MgYPd5AsP (P4mm)

MgYPd5AsP was derived from MgYPd5P2 (P4/mmm; itself a constructed crystal) by replacing 50% of the P by As in an ordered pattern.

VASP relaxed the cell in r2SCAN, with PBE PAW potentials (Mg, P, As, Y_sv, Pd), a 450 eV cutoff, Gaussian smearing of 0.1 eV. That geometry also served for the hybrid HSE06 (VASP). A copy was also relaxed with PBEsol (VASP) and the machine-learned potential MACE-MPA-0.

Computing times, on virtual CPUs of a shared Intel Xeon server
Method | k-points | One run
r2SCAN (VASP) | 8×8×4 | 4.7 min on 1 CPU
PBEsol (VASP) | 8×8×4 | 1.9 min on 1 CPU
LAK (VASP) | 8×8×4 | 2.9 min on 4 CPUs
mBEEF (VASP) | 8×8×4 | 3 min on 2 CPUs
HSE06 (VASP) | 8×8×4 | 20 min on 16 CPUs
MACE-MPA-0 | n/a | under 1 s on 1 CPU
One run is the wall time to compute the 9-atom cell from scratch, at fixed geometry with those k-points, plus any analysis of its bands, orbitals and charges, which differs between methods. HSE06 (VASP) takes its exact exchange from every second k-point along each axis.

The formation energy's elemental references include orthorhombic P. HSE06 tends to make a metal's bands too wide and its moments too large, so a GGA is often nearer to measurement. The density of states is a broadened average over interpolated bands, and can be 20% or more from the value at the Fermi level itself.

The crystal is tetragonal, P4mm (No. 99), with a = 4.143 Å, c = 8.586 Å. Its sites are Mg 1a (0, 0, 0.500); As 1b (1/2, 1/2, 0.127); P 1b (1/2, 1/2, 0.855); Y 1a (0, 0, 0.998); Pd 1b (1/2, 1/2, 0.504), 2c (0, 1/2, 0.282), 2c (0, 1/2, 0.726).

Formation energy (eV/atom): r2SCAN gives −0.837, PBEsol gives −0.825, MACE-MPA-0 gives −0.791
Volume per atom (Å³): r2SCAN gives 16.37, PBEsol gives 16.02, MACE-MPA-0 gives 16.60
Bulk modulus (GPa): r2SCAN gives 137, PBEsol gives 143, MACE-MPA-0 gives 115
Density of states within 0.4 eV of E_F (states/eV per atom): r2SCAN gives 0.27, HSE06 gives 0.18, PBEsol gives 0.30
Shear modulus (GPa): r2SCAN gives 44, PBEsol gives 45, MACE-MPA-0 gives 33
Debye temperature from elasticity (K): r2SCAN gives 301, PBEsol gives 304, MACE-MPA-0 gives 262

It has no band gap in r2SCAN. It has none in HSE06 either.

At 0 K, PBEsol finds no imaginary vibration at the zone centre. Its r2SCAN energy of mixing from MgYPd5P2 and MgYPd5As2 in the P4/mmm structure is +4 meV/atom.